Relaxed structures from a DFT study of PF3 adsorbed on Si-terminated CoSi2(111)

They can include metastable forms and reference structures, such as a clean host or a free molecule. Learned potentials proposed many of the starting structures, and made any amorphous part.

A slab (Co36F3PSi72), relaxed in rev-vdW-DF2 with the first 54 atoms held:
112
Lattice="11.3475 0 0 -5.6737 9.8272 0 0 0 27.5" pbc="T T F"
Si 0 2.184 6
Si 3.783 2.184 6
Si 7.565 2.184 6
Si -1.891 5.46 6
Si 1.891 5.46 6
Si 5.674 5.46 6
Si -3.782 8.735 6
Si 0 8.735 6
Si 3.783 8.735 6
Co 1.891 1.092 6.772
Co 5.674 1.092 6.772
Co 9.456 1.092 6.772
Co 0 4.368 6.772
Co 3.783 4.368 6.772
Co 7.565 4.368 6.772
Co -1.891 7.643 6.772
Co 1.891 7.643 6.772
Co 5.674 7.643 6.772
Si 0 0 7.544
Si 3.783 0 7.544
Si 7.565 0 7.544
Si -1.891 3.276 7.544
Si 1.891 3.276 7.544
Si 5.674 3.276 7.544
Si -3.783 6.552 7.544
Si 0 6.552 7.544
Si 3.783 6.552 7.544
Si 1.891 1.092 9.088
Si 5.674 1.092 9.088
Si 9.456 1.092 9.088
Si 0 4.368 9.088
Si 3.783 4.368 9.088
Si 7.565 4.368 9.088
Si -1.891 7.643 9.088
Si 1.891 7.643 9.088
Si 5.674 7.643 9.088
Co 0 0 9.861
Co 3.783 0 9.861
Co 7.565 0 9.861
Co -1.891 3.276 9.861
Co 1.891 3.276 9.861
Co 5.674 3.276 9.861
Co -3.783 6.552 9.861
Co 0 6.552 9.861
Co 3.783 6.552 9.861
Si 0 2.184 10.633
Si 3.783 2.184 10.633
Si 7.565 2.184 10.633
Si -1.891 5.46 10.633
Si 1.891 5.46 10.633
Si 5.674 5.46 10.633
Si -3.782 8.735 10.633
Si 0 8.735 10.633
Si 3.783 8.735 10.633
Si 1.936 3.25 12.198
Si 9.462 3.248 12.197
Si 5.699 3.257 12.186
Si -3.754 6.535 12.184
Si 3.808 6.535 12.184
Si 0.027 6.56 12.197
Si -5.647 9.813 12.184
Si -1.863 9.815 12.186
Si 1.917 9.812 12.185
Co 0.025 2.17 12.926
Co -1.865 5.444 12.925
Co 1.916 5.445 12.926
Co 5.7 5.445 12.925
Co -3.757 8.72 12.925
Co 3.808 8.721 12.925
Co 3.833 2.155 12.973
Co 7.56 2.153 12.973
Co 0.024 8.755 12.973
Si 1.911 1.078 13.706
Si 9.476 1.078 13.706
Si 0.02 4.356 13.699
Si 3.804 4.358 13.706
Si 7.584 4.356 13.704
Si -1.872 7.632 13.704
Si 1.913 7.633 13.706
Si 5.694 7.632 13.694
Si 5.692 1.081 13.813
Si 0.017 2.172 15.239
Si -1.876 5.45 15.237
Si 1.909 5.451 15.239
Si 5.69 5.478 15.223
Si -3.79 8.712 15.223
Si 3.822 8.713 15.222
Si 3.819 2.163 15.294
Si 7.559 2.162 15.295
Si 0.016 8.751 15.295
Co 1.906 1.084 16.005
Co 9.471 1.084 16.004
Co 0.015 4.359 16.003
Co 3.797 4.359 16.005
Co 7.581 4.359 16.003
Co -1.876 7.634 16.002
Co 1.906 7.634 16.004
Co 5.688 7.635 16.005
Co 5.687 1.084 16.395
Si -1.87 3.276 16.677
Si 1.889 3.277 16.681
Si 5.687 3.389 16.679
Si -3.772 6.545 16.693
Si 0.01 6.532 16.677
Si 3.794 6.547 16.696
Si -5.664 9.819 16.696
Si -1.983 9.759 16.678
Si 2.004 9.762 16.681
P 5.677 1.089 18.469
F 4.49 1.773 19.263
F 6.859 1.775 19.267
F 0.002 9.549 19.266

A slab (Co36F3PSi72), relaxed in rev-vdW-DF2 with the first 54 atoms held:
112
Lattice="11.3475 0 0 -5.6737 9.8272 0 0 0 27.5" pbc="T T F"
Si 0 2.184 6
Si 3.783 2.184 6
Si 7.565 2.184 6
Si -1.891 5.46 6
Si 1.891 5.46 6
Si 5.674 5.46 6
Si -3.782 8.735 6
Si 0 8.735 6
Si 3.783 8.735 6
Co 1.891 1.092 6.772
Co 5.674 1.092 6.772
Co 9.456 1.092 6.772
Co 0 4.368 6.772
Co 3.783 4.368 6.772
Co 7.565 4.368 6.772
Co -1.891 7.643 6.772
Co 1.891 7.643 6.772
Co 5.674 7.643 6.772
Si 0 0 7.544
Si 3.783 0 7.544
Si 7.565 0 7.544
Si -1.891 3.276 7.544
Si 1.891 3.276 7.544
Si 5.674 3.276 7.544
Si -3.783 6.552 7.544
Si 0 6.552 7.544
Si 3.783 6.552 7.544
Si 1.891 1.092 9.088
Si 5.674 1.092 9.088
Si 9.456 1.092 9.088
Si 0 4.368 9.088
Si 3.783 4.368 9.088
Si 7.565 4.368 9.088
Si -1.891 7.643 9.088
Si 1.891 7.643 9.088
Si 5.674 7.643 9.088
Co 0 0 9.861
Co 3.783 0 9.861
Co 7.565 0 9.861
Co -1.891 3.276 9.861
Co 1.891 3.276 9.861
Co 5.674 3.276 9.861
Co -3.783 6.552 9.861
Co 0 6.552 9.861
Co 3.783 6.552 9.861
Si 0 2.184 10.633
Si 3.783 2.184 10.633
Si 7.565 2.184 10.633
Si -1.891 5.46 10.633
Si 1.891 5.46 10.633
Si 5.674 5.46 10.633
Si -3.782 8.735 10.633
Si 0 8.735 10.633
Si 3.783 8.735 10.633
Si -1.863 3.258 12.191
Si 1.921 3.259 12.193
Si 5.7 3.259 12.193
Si -3.756 6.535 12.193
Si 0.03 6.534 12.193
Si 3.81 6.535 12.178
Si -5.646 9.808 12.193
Si -1.863 9.81 12.191
Si 1.921 9.808 12.193
Co 0.025 2.168 12.943
Co 3.807 2.163 12.932
Co 7.59 2.168 12.942
Co -1.866 5.444 12.942
Co 1.917 5.443 12.946
Co 5.698 5.444 12.944
Co -3.753 8.722 12.932
Co 0.022 8.721 12.932
Co 3.808 8.719 12.946
Si 1.912 1.079 13.715
Si 5.693 1.079 13.713
Si 9.476 1.082 13.709
Si 0.017 4.354 13.709
Si 3.803 4.353 13.703
Si 7.587 4.354 13.708
Si -1.871 7.632 13.713
Si 1.909 7.632 13.702
Si 5.695 7.631 13.703
Si 3.8 2.168 15.245
Si -3.762 8.726 15.245
Si 0.013 8.726 15.247
Si 0.021 2.17 15.262
Si 7.581 2.171 15.26
Si -1.873 5.45 15.26
Si 1.891 5.439 15.259
Si 5.707 5.439 15.257
Si 3.798 8.743 15.259
Co 1.912 1.078 16.021
Co 5.685 1.079 16.018
Co 9.471 1.084 16.019
Co 0.013 4.356 16.019
Co 3.797 4.353 16.001
Co 7.582 4.356 16.017
Co -1.876 7.637 16.018
Co 1.901 7.635 15.999
Co 5.692 7.636 16.001
Si 3.795 6.542 16.601
Si -1.881 3.268 16.697
Si 1.904 3.262 16.681
Si 5.681 3.262 16.681
Si -3.769 6.549 16.68
Si 0.005 6.548 16.684
Si -5.657 9.82 16.681
Si -1.881 9.819 16.705
Si 1.895 9.821 16.683
P 3.783 6.548 18.862
F 2.6 5.827 19.595
F 4.995 5.888 19.606
F 3.744 7.932 19.596
